Relaxed structures from a DFT study of an O vacancy near the interface of amorphous Al2O3 on amorphous InGa3Zn2O8

They can include metastable forms and reference structures, such as a clean host or a free molecule. Learned potentials proposed many of the starting structures, and made any amorphous part.

A reaction's end (Al52Ga30HIn10O157Zn20, charge +1), relaxed in r2SCAN:
270
Lattice="11 0 0 0 11 0 0 0 25.3497" pbc="T T T"
Ga 8.311 3.948 0.255
O 7.799 9.376 0.279
O 0.27 9.916 0.283
In 2.507 3.92 0.382
O 5.44 7.229 0.386
Zn 7.272 0.294 0.531
Zn 3.56 0.712 0.713
Ga 5.517 5.332 0.934
Ga 9.541 9.129 0.948
Ga 3.396 7.366 0.965
O 3.653 5.492 1.089
O 8.823 5.558 1.081
O 5.798 3.333 1.231
In 10.91 6.208 1.235
O 1.484 7.727 1.161
O 9.047 2.933 1.641
O 2.996 2.347 1.668
Zn 10.972 2.891 1.722
O 3.265 10.115 1.719
O 0.384 1.01 1.772
Zn 1.417 9.685 1.905
O 8.992 10.578 2.133
O 6.242 0.426 2.182
O 0.75 4.527 2.332
O 9.845 7.809 2.328
Ga 6.059 2.178 2.612
O 5.969 5.66 2.748
O 3.923 7.83 2.735
Zn 8.226 6.432 2.752
O 7.217 8.068 2.989
Ga 10.284 0.402 3.155
Zn 8.74 3.724 3.317
Ga 5.6 7.415 3.415
Ga 3.836 9.905 3.441
In 7.296 10.076 3.419
Ga 2.837 2.062 3.455
O 0.373 9.847 3.603
O 4.654 2.609 3.845
O 7.296 2.511 3.932
Zn 4.784 4.654 3.869
O 0.927 6.757 3.894
Ga 10.677 8.096 3.969
O 2.875 0.389 4.129
Ga 1.26 4.853 4.081
O 10.015 1.883 4.284
O 8.687 5.312 4.306
Zn 2.773 7.173 4.284
O 5.421 9.713 4.344
O 1.758 2.99 4.568
O 3.107 5.26 4.655
O 8.642 10.712 4.915
O 2.948 8.945 5.011
Zn 1.598 10.383 5.122
Ga 8.303 1.554 5.202
O 5.159 7.246 5.207
Ga 5.478 2.505 5.552
O 5.893 4.315 5.587
O 10.005 8.023 5.648
O 0.51 4.718 5.826
Zn 10.695 2.923 5.878
Ga 4.588 8.869 5.99
O 6.626 1.171 6.07
In 7.796 5.03 6.221
Zn 4.771 5.859 6.42
O 8.738 2.899 6.491
In 2.425 3.874 6.534
Zn 10.736 6.347 6.591
O 4.051 2.468 6.735
In 9.11 9.606 6.682
O 0.543 10.312 6.68
O 4.521 10.468 6.982
O 7.079 9.19 7.207
Ga 6.303 10.841 7.349
O 0.952 2.46 7.438
O 9.181 5.769 7.501
O 1.304 7.079 7.493
O 6.294 6.021 7.654
Zn 1.507 0.586 7.777
O 3.608 5.107 7.753
O 4.195 8.067 7.795
Ga 0.833 8.773 7.776
O 8.866 0.288 8.041
Ga 4.449 1.937 8.447
In 8.044 2.227 8.476
O 10.097 8.929 8.523
O 6.132 1.175 8.681
Zn 2.868 6.723 8.709
Ga 3.856 9.807 8.68
In 6.179 7.838 8.777
O 3.156 0.761 8.91
O 2.015 9.579 8.881
Ga 5.451 4.843 8.954
O 7.127 4.005 9.085
Ga 0.369 2.735 9.214
Zn 8.782 5.123 9.255
O 9.649 3.221 9.528
O 5.477 9.705 9.634
O 0.255 0.871 9.705
O 4.508 3.307 9.664
Ga 9.617 10.88 9.734
O 1.624 3.949 9.815
Ga 9.502 7.913 9.948
O 4.854 6.312 9.963
O 7.776 7.331 9.995
Zn 1.91 0.057 10.382
O 10.049 6.226 10.395
Zn 6.324 0.22 10.546
O 8.233 0.955 10.541
O 2.083 6.939 10.611
Ga 3.087 3.339 10.824
O 9.829 9.467 11.021
In 0.755 5.398 11.168
O 2.987 9.795 11.316
O 2.465 1.751 11.55
In 9.158 2.52 11.661
Zn 7.902 6.264 11.737
Ga 4.479 6.344 11.768
Ga 2.207 8.278 11.903
O 5.34 1.002 12.035
O 0.007 3.485 11.979
O 3.54 4.668 12.042
O 8.258 4.406 12.159
O 6.128 6.823 12.433
Zn 3.706 0.143 12.507
Ga 1.104 1.526 12.837
O 10.322 1.047 12.87
Ga 9.885 9.08 12.867
O 3.533 7.461 12.96
O 8.551 7.791 12.975
O 0.665 8.3 13.034
O 0.625 5.606 13.298
Ga 6.204 1.823 13.391
O 2.019 0.046 13.522
Ga 6.789 8.182 13.54
O 8.046 2.059 13.633
O 6.006 3.633 13.673
Al 0.068 4.008 13.689
O 6.604 9.98 13.748
Al 7.85 4.037 13.837
Zn 4.127 4.112 13.756
O 1.299 2.821 14.103
Al 0.735 7.014 14.301
O 9.745 9.979 14.473
Ga 9.471 0.892 14.623
O 9.576 3.942 14.623
O 7.547 5.556 14.792
Al 3.791 7.468 14.785
O 4.251 5.673 15.017
O 5.537 1.299 15.093
O 5.808 7.571 15.094
O 3.426 9.253 15.121
Al 2.063 10.43 15.148
O 2.148 6.761 15.27
Al 6.51 10.78 15.282
O 10.374 7.217 15.374
O 3.342 3.392 15.494
Al 5.927 5.741 15.613
Al 8.798 6.445 15.775
O 8.075 0.316 15.942
Al 1.53 2.484 15.864
Al 2.631 5.112 15.915
O 10.595 1.842 15.951
Al 10.013 8.935 15.967
O 0.76 9.596 16.048
O 2.353 0.911 16.063
Al 4.845 2.649 16.117
O 8.31 8.172 16.118
O 0.965 4.245 16.187
Al 9.853 3.481 16.416
O 5.871 4.068 16.461
O 5.806 9.777 16.514
Al 6.619 8.165 16.753
Al 4.149 9.325 16.757
O 9.049 5.092 16.939
O 8.13 2.776 16.991
O 4.21 7.63 17.103
O 6.781 6.295 17.168
Al 7.379 4.349 17.362
Al 8.001 1.113 17.529
O 4.414 1.899 17.626
O 2.797 5.29 17.666
O 2.993 10.154 17.688
Al 1.26 9.549 17.787
Al 2.806 0.964 17.927
O 1.683 2.475 17.851
O 10.342 9.026 18.061
O 10.393 3.403 18.216
Al 1.311 4.317 18.208
Al 3.059 6.951 18.243
O 1.557 7.889 18.274
O 6.626 0.474 18.506
O 9.446 0.761 18.479
Al 0.024 1.763 18.513
O 6.9 8.435 18.48
O 0.959 0.146 18.607
O 0.228 5.677 18.554
Al 9.583 4.989 18.941
Al 7.347 6.762 18.933
Al 10.868 7.359 18.926
O 9.094 6.789 19.042
Al 5.254 1.479 19.107
O 7.586 4.664 19.095
Al 9.618 10.177 19.24
Al 6.575 9.798 19.623
O 3.722 0.762 19.726
O 4.859 9.307 19.804
H 8.271 9.642 19.8
O 3.604 6.795 19.91
O 6.08 2.722 20.143
O 1.952 4.257 20.062
O 6.076 6.346 20.092
O 0.531 1.877 20.255
Al 0.938 0.135 20.495
Al 6.25 4.607 20.488
O 1.995 9.694 20.519
O 9.882 4.687 20.683
O 0.232 7.455 20.668
Al 5.096 7.703 20.831
Al 3.695 10.193 20.764
O 10.351 10.383 20.809
Al 3.04 5.443 20.856
O 6.812 0.112 21.012
Al 1.339 3.058 21.214
O 6.688 8.62 21.286
O 4.479 4.471 21.355
Al 6.864 1.818 21.477
Al 0.129 5.812 21.545
Al 1.728 8.136 21.534
O 1.908 6.277 21.948
O 3.61 8.506 21.866
O 7.247 4.816 22.022
O 8.433 2.389 22.051
Al 7.584 9.828 22.142
O 2.702 2.422 22.213
Al 8.976 4.267 22.177
O 1.059 0.347 22.276
O 4.018 0.031 22.443
O 0.498 4.015 22.412
Al 4.224 3.224 22.578
Al 10.644 10.216 22.645
O 5.691 2.209 22.803
O 9.816 6.043 22.761
O 5.152 6.744 22.768
O 9.124 9.161 22.772
Al 2.524 0.82 23.021
O 0.813 8.814 23.028
Al 6.568 5.863 23.302
O 7.329 0.149 23.393
Al 5.468 0.104 23.525
Al 9.284 7.52 23.516
Al 4.245 8.104 23.45
Al 8.616 1.564 23.642
O 7.585 7.183 23.94
O 10.078 0.584 23.962
O 9.336 3.74 23.98
O 5.508 9.306 23.965
Al 0.099 3.987 24.096
O 4.107 3.49 24.326
O 2.927 8.069 24.596
O 2.168 0.558 24.688
O 6.545 4.696 24.714
Al 5.746 2.737 24.82
Al 1.073 8.407 24.778
O 5.194 0.972 25.032
O 7.549 2.159 24.959
O 0.94 5.224 24.995
O 10.273 7.74 24.984
Al 6.618 8.287 24.968
O 0.643 2.64 25.1
Al 0.469 0.777 25.267

A reaction's end (Al52Ga30HIn10O157Zn20, charge +1), relaxed in r2SCAN:
270
Lattice="11 0 0 0 11 0 0 0 25.3497" pbc="T T T"
Ga 8.352 3.939 0.235
O 7.864 9.381 0.218
O 0.293 9.912 0.263
In 2.489 3.922 0.487
O 5.55 7.206 0.582
Zn 7.582 0.358 0.7
Zn 3.626 0.683 0.659
Ga 9.585 9.102 0.923
Ga 5.527 5.265 0.964
Ga 3.459 7.366 0.983
O 5.796 3.229 1.206
O 3.675 5.492 1.178
O 8.938 5.493 1.16
O 1.536 7.744 1.183
In 10.992 6.204 1.282
O 8.961 2.846 1.616
O 3.013 2.284 1.67
Zn 10.897 2.864 1.707
O 3.306 10.102 1.694
O 0.371 0.989 1.763
Zn 1.447 9.727 1.893
O 6.261 0.37 2.144
O 8.985 10.58 2.113
O 0.81 4.445 2.309
O 9.865 7.817 2.323
Ga 6.034 2.11 2.609
O 6.004 5.559 2.784
Zn 8.288 6.426 2.765
O 3.951 7.834 2.766
O 7.241 8.029 3.04
Ga 10.289 0.379 3.164
Zn 8.673 3.7 3.283
Ga 5.625 7.321 3.383
Ga 3.854 9.856 3.424
In 7.28 10.038 3.445
Ga 2.831 2.007 3.452
O 0.383 9.836 3.592
O 0.931 6.707 3.817
O 7.277 2.453 3.93
O 4.65 2.552 3.856
Zn 4.778 4.592 3.887
Ga 10.71 8.08 3.958
O 2.868 0.332 4.107
Ga 1.279 4.802 4.07
O 10.015 1.871 4.271
O 8.702 5.266 4.305
Zn 2.775 7.141 4.279
O 5.419 9.755 4.378
O 1.771 2.948 4.576
O 3.11 5.231 4.654
O 8.668 10.687 4.9
O 2.948 8.902 5.019
Zn 1.611 10.348 5.127
Ga 8.313 1.53 5.2
O 5.181 7.229 5.189
Ga 5.489 2.459 5.557
O 5.899 4.271 5.6
O 10.043 8.002 5.635
O 0.525 4.703 5.811
Zn 10.697 2.915 5.866
Ga 4.603 8.854 5.976
O 6.652 1.145 6.097
In 7.802 5.005 6.217
Zn 4.789 5.848 6.406
O 8.749 2.877 6.485
In 2.437 3.851 6.533
Zn 10.752 6.325 6.597
O 4.053 2.434 6.732
In 9.124 9.579 6.677
O 0.561 10.295 6.685
O 4.528 10.45 6.987
O 7.093 9.168 7.205
O 0.951 2.455 7.434
Ga 6.309 10.813 7.371
O 9.192 5.744 7.489
O 1.335 7.053 7.479
O 6.307 6.005 7.644
O 3.631 5.084 7.74
Zn 1.503 0.584 7.77
O 4.21 8.05 7.783
Ga 0.857 8.748 7.771
O 8.863 0.265 8.049
Ga 4.445 1.918 8.448
In 8.036 2.216 8.463
O 10.112 8.872 8.474
O 6.127 1.161 8.692
Zn 2.896 6.706 8.697
Ga 3.857 9.787 8.675
In 6.181 7.819 8.769
O 3.145 0.744 8.902
Ga 5.451 4.825 8.941
O 2.025 9.539 8.905
O 7.129 3.993 9.078
Ga 0.37 2.737 9.209
Zn 8.782 5.123 9.253
O 9.646 3.214 9.514
O 5.483 9.695 9.629
O 0.254 0.871 9.7
O 4.509 3.29 9.664
Ga 9.601 10.91 9.748
O 1.631 3.949 9.801
O 4.853 6.296 9.949
Ga 9.509 7.895 9.906
O 7.789 7.295 9.966
Zn 1.91 0.057 10.377
O 10.091 6.226 10.355
O 8.216 0.974 10.546
Zn 6.298 0.229 10.559
O 2.152 6.932 10.63
Ga 3.088 3.337 10.82
O 9.809 9.465 10.973
In 0.783 5.408 11.155
O 2.99 9.82 11.334
O 2.453 1.757 11.546
In 9.144 2.562 11.639
Zn 7.839 6.285 11.722
Ga 4.414 6.368 11.747
Ga 2.204 8.304 11.903
O 5.316 1.016 12.049
O 10.997 3.521 11.968
O 3.515 4.673 12.039
O 8.233 4.438 12.134
O 6.074 6.88 12.389
Zn 3.676 0.166 12.544
O 10.3 1.096 12.837
Ga 1.085 1.554 12.828
Ga 9.854 9.086 12.813
O 8.505 7.817 12.944
O 3.499 7.478 12.983
O 0.638 8.322 12.996
O 0.64 5.63 13.282
Ga 6.179 1.854 13.397
O 1.971 0.07 13.536
Ga 6.74 8.226 13.502
O 8.026 2.098 13.626
O 5.988 3.669 13.648
Al 0.063 4.04 13.681
Zn 4.105 4.125 13.76
Al 7.83 4.068 13.814
O 6.576 10.02 13.759
O 1.293 2.85 14.09
Al 0.728 7.044 14.269
O 9.702 10.023 14.389
Ga 9.447 0.942 14.585
O 9.557 4.002 14.598
O 7.519 5.591 14.76
Al 3.761 7.505 14.815
O 4.217 5.698 15.01
O 5.527 1.342 15.11
O 5.78 7.6 15.061
O 3.368 9.299 15.118
Al 2.009 10.478 15.176
O 2.112 6.793 15.279
O 10.351 7.275 15.31
Al 6.494 10.823 15.296
O 3.321 3.417 15.509
Al 5.899 5.761 15.584
Al 8.793 6.475 15.71
O 8.082 0.339 15.932
O 10.561 1.885 15.915
Al 1.497 2.514 15.862
Al 2.591 5.127 15.886
Al 9.954 8.996 15.865
O 2.335 0.959 16.069
O 0.903 4.278 16.145
O 8.293 8.205 16.068
O 0.649 9.69 16.074
Al 4.82 2.672 16.164
Al 9.862 3.543 16.396
O 5.862 4.1 16.449
O 5.772 9.796 16.508
Al 6.602 8.191 16.687
Al 4.098 9.382 16.755
O 9.031 5.156 16.913
O 8.138 2.827 16.993
O 4.144 7.668 17.033
O 6.734 6.352 17.133
Al 7.368 4.388 17.349
Al 8.036 1.157 17.512
O 2.739 5.319 17.633
O 4.428 1.921 17.679
O 2.925 10.196 17.674
O 1.653 2.54 17.841
Al 1.146 9.643 17.822
Al 2.785 1.019 17.956
Al 2.945 7.002 18.132
O 10.382 3.465 18.213
Al 1.26 4.361 18.205
O 1.478 7.962 18.21
O 10.281 9.149 18.248
O 6.635 0.511 18.44
O 6.974 8.472 18.417
O 0.209 5.755 18.545
O 0.989 0.247 18.634
O 9.425 0.818 18.552
Al 0 1.817 18.568
Al 9.578 5.062 18.936
Al 7.358 6.777 18.875
Al 10.828 7.456 18.942
O 7.574 4.82 19.065
O 9.087 6.857 19.066
Al 5.28 1.53 19.217
Al 9.375 10.234 19.434
Al 6.57 9.81 19.462
O 4.806 9.423 19.618
O 3.64 0.862 19.73
O 3.541 6.865 19.785
O 1.911 4.304 20.049
O 6.005 3.031 20.059
O 6.047 6.508 20.063
O 0.515 1.925 20.299
Al 0.951 0.172 20.5
H 7.12 0.423 20.545
Al 6.178 4.797 20.477
O 2.031 9.711 20.532
Al 4.973 7.857 20.573
O 9.886 4.716 20.663
O 0.249 7.492 20.673
Al 3.701 10.313 20.696
O 6.199 0.719 20.811
Al 2.999 5.52 20.773
O 10.375 10.42 20.872
Al 1.366 3.092 21.234
O 6.507 8.811 21.213
O 4.421 4.636 21.356
Al 6.721 2.296 21.521
Al 0.146 5.836 21.514
Al 1.753 8.155 21.524
O 3.707 8.408 21.82
O 1.919 6.309 21.927
Al 7.852 9.664 21.86
O 8.402 2.432 22.032
O 7.252 4.86 21.991
O 2.748 2.504 22.249
Al 9.012 4.318 22.179
O 1.141 0.374 22.276
O 4.062 0.006 22.401
O 0.498 4.045 22.414
Al 4.152 3.489 22.689
O 9.841 6.056 22.726
Al 10.734 10.203 22.665
O 9.235 9.048 22.754
O 5.691 2.616 22.872
O 7.318 0.033 22.975
Al 2.609 0.868 23.023
O 0.911 8.829 23.044
O 5.113 6.508 23.157
Al 6.631 5.787 23.405
Al 4.27 7.977 23.437
Al 8.541 1.359 23.484
Al 5.525 10.868 23.468
Al 9.333 7.469 23.569
O 10.067 0.516 23.898
O 9.337 3.865 23.98
O 7.639 7.135 23.988
O 5.503 9.174 24.01
Al 0.104 4.006 24.104
O 4.067 3.564 24.447
O 2.968 8.029 24.605
O 2.182 0.586 24.677
O 5.17 0.923 24.837
Al 5.745 2.669 24.778
O 6.658 4.631 24.806
Al 1.137 8.39 24.79
O 7.587 1.973 24.861
O 0.977 5.217 25.015
O 10.348 7.703 25
Al 6.653 8.238 25.015
O 0.574 2.628 25.102
Al 0.48 0.78 25.244

A reaction's end (Al52Ga30HIn10O157Zn20, charge +1), relaxed in r2SCAN:
270
Lattice="11 0 0 0 11 0 0 0 25.3497" pbc="T T T"
O 7.862 9.383 0.192
Ga 8.321 3.917 0.265
O 0.277 9.908 0.276
In 2.507 3.908 0.426
O 5.558 7.22 0.609
Zn 7.539 0.327 0.666
Zn 3.586 0.676 0.688
Ga 5.527 5.262 0.949
Ga 9.575 9.097 0.927
Ga 3.454 7.37 0.98
O 3.674 5.488 1.117
O 8.935 5.494 1.1
O 5.793 3.223 1.197
O 1.528 7.733 1.171
In 10.991 6.199 1.267
O 8.99 2.846 1.62
O 2.993 2.297 1.67
Zn 10.933 2.871 1.713
O 3.287 10.084 1.709
O 0.357 0.989 1.774
Zn 1.431 9.704 1.908
O 8.976 10.563 2.112
O 6.267 0.367 2.157
O 0.795 4.467 2.318
O 9.859 7.798 2.319
Ga 6.035 2.109 2.607
Zn 8.281 6.4 2.744
O 5.995 5.552 2.773
O 3.939 7.815 2.768
O 7.245 8.016 3.039
Ga 10.269 0.376 3.17
Zn 8.715 3.658 3.313
Ga 5.621 7.319 3.374
Ga 3.845 9.857 3.438
In 7.281 10.029 3.449
Ga 2.825 2.017 3.455
O 0.367 9.831 3.599
O 0.933 6.719 3.839
O 7.274 2.452 3.932
O 4.646 2.553 3.853
Zn 4.78 4.593 3.893
Ga 10.693 8.072 3.963
O 2.858 0.34 4.109
Ga 1.271 4.812 4.077
O 9.999 1.884 4.269
O 8.705 5.256 4.29
Zn 2.777 7.141 4.297
O 5.418 9.743 4.375
O 1.758 2.952 4.577
O 3.108 5.226 4.657
O 8.675 10.69 4.898
O 2.949 8.909 5.024
Zn 1.603 10.349 5.129
Ga 8.301 1.526 5.21
O 5.176 7.224 5.186
Ga 5.485 2.457 5.557
O 5.9 4.27 5.601
O 10.024 7.999 5.639
O 0.519 4.706 5.818
Zn 10.693 2.916 5.877
Ga 4.609 8.852 5.981
O 6.642 1.136 6.095
In 7.802 5.005 6.209
Zn 4.79 5.848 6.415
O 8.742 2.875 6.49
In 2.432 3.858 6.537
Zn 10.748 6.33 6.604
O 4.049 2.442 6.733
In 9.122 9.584 6.685
O 0.552 10.296 6.687
O 4.528 10.451 6.986
O 7.089 9.169 7.201
O 0.948 2.459 7.441
Ga 6.306 10.814 7.388
O 9.187 5.739 7.487
O 1.333 7.06 7.48
O 3.625 5.092 7.745
O 6.307 6.003 7.651
Zn 1.495 0.584 7.778
O 4.211 8.051 7.79
Ga 0.851 8.752 7.778
O 8.856 0.267 8.059
Ga 4.441 1.929 8.45
In 8.039 2.224 8.478
O 10.109 8.878 8.487
O 6.126 1.176 8.693
Zn 2.892 6.71 8.704
Ga 3.856 9.794 8.674
In 6.183 7.823 8.774
O 3.147 0.749 8.902
O 2.023 9.55 8.901
Ga 5.457 4.832 8.958
O 7.132 3.999 9.104
Ga 0.372 2.741 9.22
Zn 8.781 5.133 9.258
O 9.649 3.221 9.522
O 5.493 9.712 9.615
O 0.256 0.873 9.703
O 4.507 3.299 9.667
O 1.633 3.955 9.811
Ga 9.601 10.915 9.761
Ga 9.508 7.906 9.925
O 4.863 6.304 9.964
O 7.787 7.305 9.979
Zn 1.916 0.061 10.382
O 10.089 6.233 10.355
Zn 6.301 0.241 10.563
O 8.216 0.986 10.551
O 2.146 6.94 10.63
Ga 3.091 3.346 10.831
O 9.805 9.472 10.993
In 0.779 5.415 11.159
O 3.003 9.817 11.326
O 2.454 1.761 11.543
In 9.136 2.572 11.654
Zn 7.841 6.298 11.74
Ga 4.429 6.373 11.765
Ga 2.211 8.306 11.909
O 10.991 3.525 11.97
O 3.53 4.678 12.05
O 5.327 1.027 12.055
O 8.234 4.455 12.159
O 6.08 6.884 12.422
Zn 3.691 0.167 12.536
O 10.305 1.086 12.838
Ga 1.088 1.551 12.827
Ga 9.859 9.092 12.839
O 3.503 7.48 12.992
O 8.508 7.823 12.969
O 0.644 8.324 13.001
O 0.642 5.633 13.284
Ga 6.192 1.854 13.412
O 1.986 0.067 13.523
Ga 6.745 8.226 13.545
O 8.039 2.105 13.628
O 6 3.667 13.675
Al 0.062 4.045 13.683
Zn 4.13 4.143 13.773
Al 7.829 4.084 13.84
O 6.568 10.024 13.774
O 1.295 2.853 14.084
Al 0.73 7.047 14.274
O 9.723 10.014 14.426
Ga 9.452 0.932 14.588
O 9.562 4.021 14.61
O 7.514 5.596 14.813
Al 3.768 7.506 14.832
O 4.232 5.707 15.028
O 5.534 1.352 15.124
O 5.797 7.617 15.111
O 3.4 9.302 15.12
Al 2.042 10.475 15.161
O 2.115 6.788 15.281
O 10.361 7.268 15.329
Al 6.487 10.825 15.312
O 3.328 3.422 15.513
Al 5.899 5.804 15.65
Al 8.803 6.48 15.737
O 8.083 0.349 15.914
O 10.568 1.885 15.912
Al 1.492 2.507 15.85
Al 2.593 5.123 15.887
Al 9.982 8.986 15.918
O 2.346 0.963 16.05
O 0.701 9.66 16.049
O 8.312 8.209 16.103
Al 4.834 2.692 16.178
O 0.902 4.266 16.151
Al 9.867 3.548 16.398
O 5.855 4.132 16.496
O 5.779 9.799 16.536
Al 6.653 8.232 16.77
Al 4.111 9.366 16.771
O 9.036 5.166 16.945
O 8.144 2.845 16.961
O 4.112 7.652 17.036
O 6.736 6.397 17.209
Al 7.376 4.394 17.376
Al 8.019 1.179 17.483
O 2.729 5.3 17.633
O 4.441 1.923 17.683
O 2.928 10.21 17.651
O 1.641 2.504 17.834
Al 1.198 9.615 17.78
Al 2.812 1.034 17.928
O 10.259 9.084 18.118
O 10.387 3.451 18.217
Al 1.258 4.34 18.208
Al 2.942 6.973 18.151
O 1.484 7.955 18.256
O 6.654 0.524 18.388
O 9.419 0.822 18.504
Al 0.008 1.8 18.549
O 0.206 5.736 18.549
O 7.005 8.563 18.516
O 0.899 0.163 18.634
Al 9.566 5.049 18.941
Al 7.345 6.82 18.954
Al 10.836 7.418 18.96
O 7.586 4.766 19.097
O 9.084 6.849 19.108
Al 5.273 1.487 19.239
Al 9.575 10.251 19.29
Al 6.428 9.957 19.538
O 4.718 9.335 19.572
O 3.525 0.885 19.686
O 3.542 6.797 19.788
O 1.926 4.268 20.042
O 6.046 6.431 20.111
O 6.077 2.858 20.162
H 8.138 10.143 20.193
O 0.521 1.889 20.277
Al 0.985 0.142 20.499
Al 6.226 4.66 20.513
Al 4.953 7.809 20.547
O 2.082 9.718 20.585
O 5.902 0.403 20.652
O 9.893 4.712 20.668
O 0.245 7.47 20.697
Al 3.765 10.377 20.677
Al 3.019 5.467 20.799
O 10.398 10.35 20.821
Al 1.382 3.049 21.213
O 6.498 8.781 21.189
O 4.446 4.559 21.356
Al 6.71 1.772 21.53
Al 0.152 5.799 21.548
Al 1.777 8.141 21.535
O 3.715 8.317 21.83
O 8.376 2.382 21.946
O 1.919 6.271 21.933
O 7.271 4.873 22.022
Al 8.955 4.232 22.102
Al 7.681 9.636 22.058
O 2.743 2.445 22.237
O 1.062 0.383 22.286
O 0.519 3.998 22.4
O 3.969 10.952 22.458
Al 4.205 3.361 22.639
Al 10.687 10.204 22.646
O 7.175 0.161 22.838
O 9.863 5.963 22.815
O 9.175 9.06 22.761
O 5.697 2.425 22.852
Al 2.538 0.833 23.037
O 0.874 8.823 23.04
O 5.094 6.462 23.249
Al 6.634 5.78 23.407
Al 4.276 7.953 23.443
Al 5.442 10.894 23.485
Al 8.73 1.712 23.567
Al 9.341 7.443 23.563
O 10.046 0.55 23.925
O 9.328 3.601 23.927
O 7.637 7.145 23.969
O 5.545 9.168 23.963
Al 0.1 3.982 24.075
O 4.096 3.502 24.402
O 2.974 8.069 24.612
O 2.155 0.563 24.698
Al 5.736 2.611 24.772
O 6.683 4.628 24.808
Al 1.131 8.405 24.787
O 5.164 0.872 24.916
O 7.562 1.975 24.89
O 0.953 5.195 24.997
O 10.338 7.709 24.996
Al 6.651 8.227 25.019
O 0.588 2.623 25.101
Al 0.461 0.77 25.265
